Relaxed crystal structures

RbLiBr2 (Cmcm), relaxed in r2SCAN:
{"group": "Cmcm", "cell": {"a": 4.374, "b": 15.144, "c": 7.645}, "sites": [["Rb", "4c", 0, 0.3733, 0.25], ["Li", "4c", 0, 0.1072, 0.25], ["Br", "4a", 0, 0, 0], ["Br", "4c", 0, 0.6951, 0.25]]}

RbLiBr2 (I-42d), relaxed in r2SCAN:
{"group": "I-42d", "cell": {"a": 7.727, "c": 8.521}, "sites": [["Li", "4a", 0, 0, 0], ["Rb", "4b", 0, 0, 0.5], ["Br", "8d", 0.1619, 0.25, 0.125]]}

RbAg4Br5 (I-4), relaxed in r2SCAN:
{"group": "I-4", "cell": {"a": 9.86, "c": 6.94}, "sites": [["Rb", "2a", 0, 0, 0], ["Ag", "8g", 0.4069, 0.1799, 0.0138], ["Br", "8g", 0.2319, 0.1319, 0.3044], ["Br", "2c", 0, 0.5, 0.25]]}

RbLi2Ag2Br5 (C2), relaxed in r2SCAN:
{"group": "I2", "cell": {"a": 10.784, "b": 7.287, "c": 7.404, "beta": 77.84}, "sites": [["Rb", "2a", 0, 0, 0], ["Li", "4c", 0.1983, 0.033, 0.4292], ["Ag", "4c", 0.5991, 0.9909, 0.1178], ["Br", "4c", 0.1355, 0.3254, 0.2573], ["Br", "4c", 0.7642, 0.6914, 0.1874], ["Br", "2b", 0.5, 0.3407, 0]]}

RbLi4Br5 (C2), relaxed in r2SCAN:
{"group": "I2", "cell": {"a": 9.693, "b": 6.614, "c": 9.001, "beta": 86.53}, "sites": [["Rb", "2a", 0, 0, 0], ["Li", "4c", 0.1878, 0.0102, 0.4095], ["Li", "4c", 0.5938, 0.9877, 0.1803], ["Br", "4c", 0.1316, 0.3134, 0.2442], ["Br", "4c", 0.7596, 0.68, 0.1414], ["Br", "2b", 0.5, 0.2578, 0]]}
